Relaxed structures from a DFT study of SiMe2(NMe2)2 adsorbed on amorphous SiO2 with 4.1 OH per nm²

They can include metastable forms and reference structures, such as a clean host or a free molecule. Learned potentials proposed many of the starting structures, and made any amorphous part.

A slab (C6H30N2O60Si30), relaxed in r2SCAN+rVV10 with the first 34 atoms held:
128
Lattice="12.0481 0 0 -0.1842 12.0409 0 0 0 32" pbc="T T F"
H 6.495 8.504 5
H 1.397 2.37 5.221
H 5.891 4.253 5.189
H 11.44 11.547 5.236
O 0.269 11.591 5.618
O 0.771 2.226 5.933
O 8.161 3.645 6.092
H 10.633 4.226 6.212
Si 6.606 3.958 6.436
Si 6.571 8.685 6.449
Si 0.771 0.764 6.654
O 7.192 10.182 6.744
H 2.94 4.14 6.884
Si 9.444 3.98 7.027
O 5.941 2.668 7.147
O 7.549 7.546 7.092
O 5.076 8.57 7.086
O 2.237 0.405 7.21
O 6.488 5.182 7.481
O 9.145 0.083 7.704
O 11.695 0.874 7.784
O 9.067 5.368 7.81
O 3.884 10.753 7.875
O 9.703 2.679 7.951
Si 7.654 6.183 7.968
Si 7.948 10.878 8
Si 3.326 0.06 8.346
Si 10.2 1.178 8.301
Si 4.285 9.267 8.312
O 8.806 9.659 8.647
O 2.967 8.441 8.835
O 6.863 11.426 9.101
O 5.329 9.28 9.562
O 2.308 11.819 9.685
Si 3.013 4.286 8.329
O 2.998 5.881 8.467
O 4.472 1.163 8.66
Si 5.368 2.513 8.669
O 4.385 3.744 8.99
O 1.805 3.562 9.137
O 7.315 6.417 9.534
Si 2.845 7.02 9.569
O 6.534 2.615 9.806
O 10.35 1.091 9.903
Si 9.197 9.465 10.213
O 1.394 6.807 10.267
O 10.687 9.98 10.493
O 11.729 3.267 10.559
O 4.13 7.026 10.573
Si 1.296 3.301 10.654
O 8.998 7.952 10.71
Si 7.107 11.484 10.705
O 9.045 3.171 10.787
Si 10.453 2.349 10.93
Si 4.96 8.397 10.909
Si 7.61 2.428 11.011
Si 7.654 7.076 10.964
Si 2.006 0.274 11.143
O 7.962 0.854 11.05
O 8.175 10.35 11.1
O 1.946 1.911 11.227
O 0.333 11.771 11.377
O 6.403 7.988 11.494
O 1.708 4.583 11.6
Si 1.173 6.127 11.726
O 5.863 11.314 11.726
O 3.967 9.253 11.848
Si 11.412 10.568 11.812
O 7.941 6.038 12.162
O 11.722 6.127 12.346
O 2.763 11.619 12.272
O 10.726 1.813 12.419
O 0.213 9.311 12.38
O 7.116 2.759 12.517
O 1.966 7.171 12.704
O 10.326 11.217 12.845
Si 3.368 10.269 12.956
Si 1.165 8.445 13.368
Si 5.955 11.269 13.376
Si 10.309 0.676 13.499
H 8.014 10.386 13.482
H 1.532 3.693 13.737
Si 8.271 6.429 13.719
O 9.727 7.165 13.736
O 8.762 0.995 13.854
Si 7.374 1.862 13.873
Si 11.215 6.559 13.858
O 2.283 9.486 13.883
O 7.135 10.254 13.859
O 4.572 10.672 13.938
O 6.234 0.72 13.951
H 7.033 8.276 14.145
O 7.138 7.345 14.392
O 0.17 7.727 14.434
H 0.938 2.237 14.542
O 8.415 5.065 14.602
C 1.582 3.108 14.655
O 11.261 0.69 14.782
H 2.617 2.77 14.781
H 9.349 4.894 14.836
O 11.138 5.28 14.833
H 2.163 5.607 15.009
H 7.547 3.709 15.05
O 7.24 2.785 15.173
H 11.929 4.731 15.214
H 11.254 1.364 15.52
N 1.14 3.941 15.791
C 2.069 5.074 15.959
H 3.074 4.747 16.251
H 9.303 2.52 16.618
H 10.317 3.97 16.637
H 1.688 5.774 16.701
H 2.134 0.962 16.758
N 11.347 2.169 17.035
C 10.143 3.009 17.118
Si 0.823 3.009 17.262
H 3.146 2.228 17.446
H 10.248 0.432 17.459
C 2.165 1.749 17.514
H 11.989 0.257 17.664
C 11.151 0.936 17.81
H 9.854 3.197 18.16
H 2.1 1.276 18.496
H 0.03 5.031 18.476
C 0.709 4.202 18.686
H 11.033 1.136 18.883
H 1.683 4.622 18.947
H 0.33 3.682 19.57

A slab (C6H30N2O60Si30), relaxed in r2SCAN+rVV10 with the first 34 atoms held:
128
Lattice="12.0481 0 0 -0.1842 12.0409 0 0 0 32" pbc="T T F"
H 6.495 8.504 5
H 1.397 2.37 5.221
H 5.891 4.253 5.189
H 11.44 11.547 5.236
O 0.269 11.591 5.618
O 0.771 2.226 5.933
O 8.161 3.645 6.092
H 10.633 4.226 6.212
Si 6.606 3.958 6.436
Si 6.571 8.685 6.449
Si 0.771 0.764 6.654
O 7.192 10.182 6.744
H 2.94 4.14 6.884
Si 9.444 3.98 7.027
O 5.941 2.668 7.147
O 7.549 7.546 7.092
O 5.076 8.57 7.086
O 2.237 0.405 7.21
O 6.488 5.182 7.481
O 9.145 0.083 7.704
O 11.695 0.874 7.784
O 9.067 5.368 7.81
O 3.884 10.753 7.875
O 9.703 2.679 7.951
Si 7.654 6.183 7.968
Si 7.948 10.878 8
Si 3.326 0.06 8.346
Si 10.2 1.178 8.301
Si 4.285 9.267 8.312
O 8.806 9.659 8.647
O 2.967 8.441 8.835
O 6.863 11.426 9.101
O 5.329 9.28 9.562
O 2.308 11.819 9.685
Si 3.015 4.286 8.329
O 3.002 5.882 8.466
O 4.472 1.163 8.66
Si 5.368 2.513 8.669
O 4.385 3.744 8.99
O 1.805 3.565 9.138
O 7.315 6.417 9.534
Si 2.846 7.02 9.568
O 6.534 2.614 9.807
O 10.349 1.091 9.903
Si 9.197 9.466 10.213
O 1.395 6.804 10.264
O 10.686 9.981 10.493
O 11.729 3.267 10.556
O 4.13 7.026 10.574
Si 1.296 3.302 10.655
O 8.998 7.952 10.71
Si 7.107 11.484 10.705
O 9.045 3.17 10.787
Si 10.453 2.349 10.929
Si 4.96 8.397 10.909
Si 7.61 2.428 11.012
Si 7.654 7.076 10.964
Si 2.005 0.275 11.143
O 7.963 0.853 11.051
O 8.174 10.35 11.1
O 1.946 1.912 11.226
O 0.332 11.772 11.376
O 6.403 7.988 11.494
O 1.705 4.583 11.603
Si 1.171 6.128 11.724
O 5.862 11.314 11.725
O 3.967 9.253 11.848
Si 11.411 10.569 11.812
O 7.941 6.038 12.162
O 11.72 6.132 12.341
O 2.762 11.619 12.272
O 10.728 1.815 12.418
O 0.212 9.313 12.381
O 7.116 2.758 12.517
O 1.965 7.172 12.701
O 10.324 11.219 12.844
Si 3.368 10.27 12.956
Si 1.164 8.445 13.367
Si 5.956 11.268 13.376
Si 10.311 0.678 13.499
H 8.012 10.379 13.474
H 1.571 3.655 13.73
Si 8.27 6.428 13.719
O 9.725 7.165 13.737
O 8.765 1 13.858
Si 7.375 1.862 13.875
Si 11.214 6.56 13.854
O 2.283 9.486 13.882
O 7.135 10.252 13.857
O 4.572 10.673 13.939
O 6.237 0.718 13.952
H 7.029 8.273 14.145
O 7.136 7.342 14.392
O 0.169 7.727 14.432
H 0.968 2.218 14.562
O 8.416 5.064 14.601
C 1.61 3.092 14.662
O 11.268 0.688 14.78
H 2.644 2.757 14.809
H 9.351 4.893 14.831
O 11.141 5.277 14.825
H 2.187 5.598 14.96
H 7.546 3.708 15.053
O 7.236 2.786 15.174
H 11.94 4.729 15.195
H 11.277 1.363 15.515
N 1.155 3.952 15.773
C 2.081 5.09 15.922
H 3.083 4.772 16.235
H 9.33 2.467 16.592
H 10.306 3.943 16.604
H 1.691 5.809 16.641
H 2.21 1.035 16.852
N 11.379 2.175 17.032
C 10.153 2.983 17.095
Si 0.829 3.058 17.264
H 10.322 0.413 17.46
H 3.166 2.348 17.53
C 2.198 1.843 17.586
H 0.017 0.285 17.683
C 11.209 0.944 17.815
H 9.849 3.175 18.132
H -0.031 5.104 18.387
H 2.119 1.397 18.578
C 0.655 4.294 18.645
H 11.074 1.149 18.886
H 1.613 4.739 18.919
H 0.259 3.798 19.535

A slab (C6H30N2O60Si30), relaxed in r2SCAN+rVV10 with the first 34 atoms held:
128
Lattice="12.0481 0 0 -0.1842 12.0409 0 0 0 32" pbc="T T F"
H 6.495 8.504 5
H 1.397 2.37 5.221
H 5.891 4.253 5.189
H 11.44 11.547 5.236
O 0.269 11.591 5.618
O 0.771 2.226 5.933
O 8.161 3.645 6.092
H 10.633 4.226 6.212
Si 6.606 3.958 6.436
Si 6.571 8.685 6.449
Si 0.771 0.764 6.654
O 7.192 10.182 6.744
H 2.94 4.14 6.884
Si 9.444 3.98 7.027
O 5.941 2.668 7.147
O 7.549 7.546 7.092
O 5.076 8.57 7.086
O 2.237 0.405 7.21
O 6.488 5.182 7.481
O 9.145 0.083 7.704
O 11.695 0.874 7.784
O 9.067 5.368 7.81
O 3.884 10.753 7.875
O 9.703 2.679 7.951
Si 7.654 6.183 7.968
Si 7.948 10.878 8
Si 3.326 0.06 8.346
Si 10.2 1.178 8.301
Si 4.285 9.267 8.312
O 8.806 9.659 8.647
O 2.967 8.441 8.835
O 6.863 11.426 9.101
O 5.329 9.28 9.562
O 2.308 11.819 9.685
Si 3.016 4.296 8.326
O 3.022 5.892 8.456
O 4.472 1.162 8.661
Si 5.366 2.514 8.668
O 4.378 3.741 8.991
O 1.795 3.599 9.137
O 7.314 6.419 9.534
Si 2.853 7.019 9.568
O 6.532 2.628 9.804
O 10.353 1.095 9.904
Si 9.192 9.474 10.219
O 1.405 6.788 10.264
O 10.675 10 10.519
O 11.726 3.27 10.556
O 4.132 7.029 10.579
Si 1.293 3.313 10.65
O 8.997 7.958 10.707
Si 7.104 11.492 10.707
O 9.045 3.177 10.79
Si 10.452 2.353 10.93
Si 4.961 8.401 10.91
O 7.963 0.864 11.028
Si 7.607 2.436 11.007
Si 7.652 7.083 10.962
Si 2.003 0.277 11.135
O 8.166 10.356 11.105
O 1.952 1.913 11.187
O 0.331 11.78 11.39
O 6.405 7.999 11.492
O 1.694 4.575 11.625
Si 1.17 6.124 11.729
O 5.86 11.34 11.735
O 3.969 9.26 11.849
Si 11.409 10.579 11.838
O 7.929 6.049 12.164
O 11.707 6.156 12.319
O 2.755 11.623 12.272
O 10.732 1.825 12.424
O 0.207 9.316 12.396
O 7.11 2.76 12.513
O 1.962 7.172 12.704
O 10.355 11.236 12.898
Si 3.363 10.272 12.955
H 1.148 2.239 13.442
Si 1.16 8.439 13.375
Si 5.941 11.298 13.387
Si 10.303 0.708 13.52
H 8.012 10.464 13.576
Si 8.253 6.47 13.716
O 9.713 7.206 13.706
O 8.726 0.944 13.793
Si 11.191 6.572 13.831
Si 7.376 1.863 13.869
O 2.279 9.487 13.885
O 7.115 10.283 13.88
O 4.557 10.691 13.941
O 6.205 0.75 13.968
H 2.583 3.083 14.041
H 7.032 8.333 14.132
C 1.525 2.873 14.245
H 0.963 3.806 14.213
O 7.126 7.4 14.376
O 0.164 7.711 14.438
O 8.392 5.123 14.623
O 11.087 5.252 14.738
H 1.824 0.308 14.754
H 9.338 4.929 14.795
O 11.122 0.832 14.885
H 7.584 3.723 15.035
H 11.884 1.429 15.125
O 7.306 2.792 15.168
H 3.202 1.156 15.472
N 1.326 2.195 15.531
C 2.126 0.961 15.578
H 11.612 4.879 15.556
H 2.777 5.129 15.976
H 1.948 0.424 16.508
H 3.796 3.81 16.538
H 10.711 2.615 16.604
C 2.901 4.393 16.774
Si 1.438 3.257 16.918
N -0.029 4.255 16.914
H 9.914 4.144 17
C 10.78 3.513 17.218
H 0.907 6.072 17.448
H 11.193 6.078 17.552
H 3.103 4.934 17.7
C 0.04 5.477 17.73
H 10.73 3.227 18.274
H 0.726 1.453 18.471
C 1.498 2.226 18.465
H 2.466 1.737 18.582
H 0.092 5.256 18.803
H 1.344 2.858 19.343

A slab (C6H30N2O60Si30), relaxed in r2SCAN+rVV10 with the first 34 atoms held:
128
Lattice="12.0481 0 0 -0.1842 12.0409 0 0 0 32" pbc="T T F"
H 6.495 8.504 5
H 1.397 2.37 5.221
H 5.891 4.253 5.189
H 11.44 11.547 5.236
O 0.269 11.591 5.618
O 0.771 2.226 5.933
O 8.161 3.645 6.092
H 10.633 4.226 6.212
Si 6.606 3.958 6.436
Si 6.571 8.685 6.449
Si 0.771 0.764 6.654
O 7.192 10.182 6.744
H 2.94 4.14 6.884
Si 9.444 3.98 7.027
O 5.941 2.668 7.147
O 7.549 7.546 7.092
O 5.076 8.57 7.086
O 2.237 0.405 7.21
O 6.488 5.182 7.481
O 9.145 0.083 7.704
O 11.695 0.874 7.784
O 9.067 5.368 7.81
O 3.884 10.753 7.875
O 9.703 2.679 7.951
Si 7.654 6.183 7.968
Si 7.948 10.878 8
Si 3.326 0.06 8.346
Si 10.2 1.178 8.301
Si 4.285 9.267 8.312
O 8.806 9.659 8.647
O 2.967 8.441 8.835
O 6.863 11.426 9.101
O 5.329 9.28 9.562
O 2.308 11.819 9.685
Si 3.017 4.29 8.327
O 3.013 5.886 8.451
O 4.47 1.164 8.662
Si 5.367 2.515 8.667
O 4.385 3.746 8.989
O 1.809 3.577 9.144
O 7.32 6.417 9.535
Si 2.853 7.016 9.562
O 6.535 2.626 9.798
O 10.351 1.095 9.904
Si 9.191 9.476 10.22
O 1.403 6.785 10.255
O 11.728 3.269 10.541
O 10.667 10.012 10.532
O 4.137 7.02 10.566
Si 1.294 3.304 10.656
O 9.001 7.958 10.707
Si 7.101 11.492 10.707
O 9.043 3.177 10.789
Si 10.452 2.358 10.925
Si 4.966 8.389 10.905
O 7.96 0.863 11.029
Si 7.605 2.435 11.005
Si 7.661 7.077 10.963
Si 2.007 0.272 11.14
O 8.163 10.354 11.106
O 1.946 1.91 11.224
O 0.338 11.774 11.398
O 6.409 7.989 11.49
O 1.69 4.574 11.621
Si 1.167 6.125 11.721
O 5.858 11.335 11.733
O 3.976 9.239 11.853
Si 11.404 10.587 11.852
O 7.943 6.043 12.164
O 11.708 6.155 12.315
O 2.776 11.605 12.253
O 10.739 1.839 12.419
O 0.188 9.318 12.416
O 7.095 2.764 12.504
O 1.961 7.179 12.688
Si 3.371 10.257 12.95
O 10.366 11.259 12.92
Si 1.157 8.435 13.373
Si 5.942 11.293 13.384
Si 10.294 0.738 13.521
H 8.019 10.473 13.58
Si 8.267 6.451 13.72
O 9.724 7.189 13.719
O 8.714 0.961 13.782
Si 11.202 6.553 13.835
H 2.231 1.846 13.893
Si 7.357 1.87 13.864
O 2.278 9.484 13.879
O 7.121 10.286 13.881
O 4.562 10.676 13.94
O 6.193 0.747 13.96
H 2.044 4.21 13.974
H 7.042 8.311 14.131
O 7.135 7.379 14.378
O 0.178 7.694 14.441
H 1.709 0.257 14.467
H 3.648 3.919 14.647
O 8.405 5.1 14.619
C 2.203 1.188 14.76
H 9.345 4.915 14.825
O 11.103 5.238 14.751
O 11.073 0.916 14.905
C 2.653 4.312 14.874
H 3.234 0.942 15.046
H 7.574 3.718 15.042
H 11.902 1.419 15.099
H 2.769 5.379 15.077
O 7.262 2.796 15.161
H 11.757 4.858 15.467
N 1.435 1.802 15.852
Si 1.891 3.433 16.312
H 0.586 12.002 16.625
N 0.407 4.311 16.737
H 11.107 2.686 16.799
C 1.315 0.845 16.963
H 1.478 6.12 16.977
H 2.298 0.527 17.332
C 11.341 3.588 17.363
H 10.453 4.227 17.361
C 0.66 5.574 17.448
H 11.816 6.204 17.399
H 3.919 2.784 17.548
H 0.76 1.283 17.793
C 3.048 3.405 17.774
H 3.418 4.407 18.001
H 11.556 3.319 18.405
H 0.91 5.407 18.502
H 2.581 3.008 18.678

A slab (C6H30N2O60Si30), relaxed in r2SCAN+rVV10 with the first 34 atoms held:
128
Lattice="12.0481 0 0 -0.1842 12.0409 0 0 0 32" pbc="T T F"
H 6.495 8.504 5
H 1.397 2.37 5.221
H 5.891 4.253 5.189
H 11.44 11.547 5.236
O 0.269 11.591 5.618
O 0.771 2.226 5.933
O 8.161 3.645 6.092
H 10.633 4.226 6.212
Si 6.606 3.958 6.436
Si 6.571 8.685 6.449
Si 0.771 0.764 6.654
O 7.192 10.182 6.744
H 2.94 4.14 6.884
Si 9.444 3.98 7.027
O 5.941 2.668 7.147
O 7.549 7.546 7.092
O 5.076 8.57 7.086
O 2.237 0.405 7.21
O 6.488 5.182 7.481
O 9.145 0.083 7.704
O 11.695 0.874 7.784
O 9.067 5.368 7.81
O 3.884 10.753 7.875
O 9.703 2.679 7.951
Si 7.654 6.183 7.968
Si 7.948 10.878 8
Si 3.326 0.06 8.346
Si 10.2 1.178 8.301
Si 4.285 9.267 8.312
O 8.806 9.659 8.647
O 2.967 8.441 8.835
O 6.863 11.426 9.101
O 5.329 9.28 9.562
O 2.308 11.819 9.685
Si 3.008 4.296 8.329
O 3.005 5.891 8.468
O 4.473 1.164 8.661
Si 5.364 2.517 8.672
O 4.375 3.744 8.989
O 1.789 3.596 9.14
O 7.317 6.414 9.537
Si 2.845 7.024 9.576
O 6.515 2.634 9.829
O 10.349 1.088 9.9
Si 9.196 9.47 10.214
O 1.399 6.802 10.282
O 11.708 3.277 10.544
O 10.689 9.975 10.49
Si 1.274 3.311 10.65
O 4.127 7.035 10.583
O 8.997 7.957 10.708
Si 7.111 11.493 10.707
O 9.041 3.181 10.778
Si 10.443 2.351 10.918
Si 4.959 8.405 10.912
O 7.972 0.865 11.017
Si 7.61 2.434 11.017
Si 7.653 7.082 10.963
Si 2.004 0.282 11.135
O 8.183 10.363 11.103
O 1.919 1.913 11.19
O 0.335 11.769 11.354
O 6.404 7.996 11.489
O 1.66 4.574 11.627
Si 1.163 6.126 11.743
O 5.878 11.35 11.747
Si 11.449 10.546 11.794
O 3.977 9.272 11.852
O 7.941 6.06 12.175
O 0.268 9.291 12.327
O 2.759 11.635 12.27
O 10.719 1.799 12.404
O 11.705 6.161 12.355
O 7.165 2.741 12.544
H 5.453 4.685 12.47
H 4.49 2.474 12.613
O 1.972 7.155 12.725
H 3.866 5.361 12.849
O 10.411 11.184 12.88
Si 3.374 10.291 12.956
H 2.909 3.005 13.193
C 4.796 4.984 13.295
Si 1.19 8.45 13.365
Si 5.959 11.299 13.4
Si 10.32 0.647 13.467
C 3.928 2.754 13.512
H 8.029 10.482 13.632
Si 8.236 6.502 13.726
O 9.707 7.212 13.744
O 8.754 0.859 13.781
H 5.271 5.81 13.828
Si 11.194 6.627 13.849
Si 7.438 1.835 13.891
O 2.297 9.497 13.883
O 7.123 10.264 13.881
O 4.569 10.705 13.943
O 6.256 0.738 14.005
H 7.069 8.419 14.107
H 3.883 1.873 14.154
N 4.584 3.859 14.195
O 7.125 7.478 14.342
O 0.163 7.773 14.426
O 8.309 5.172 14.657
O 11.23 0.766 14.799
H 1.94 5.314 14.798
O 11.112 5.353 14.861
H 9.204 4.97 14.971
H 7.534 3.687 15.078
O 7.561 2.721 15.214
H 1.592 3.628 15.247
H 11.943 4.975 15.178
H 10.944 1.371 15.485
C 2.084 4.551 15.571
H 4.886 7.557 15.644
H 3.219 6.965 15.69
Si 3.938 4.22 15.773
C 4.167 6.97 16.23
H 3.581 1.893 16.541
H 1.633 4.899 16.505
N 4.64 5.619 16.459
H 6.675 6.154 16.663
H 5.248 2.391 16.799
C 4.211 2.729 16.853
C 5.897 5.584 17.184
H 4.005 7.495 17.18
H 6.248 4.557 17.297
H 3.971 2.951 17.895
H 5.781 6.014 18.189
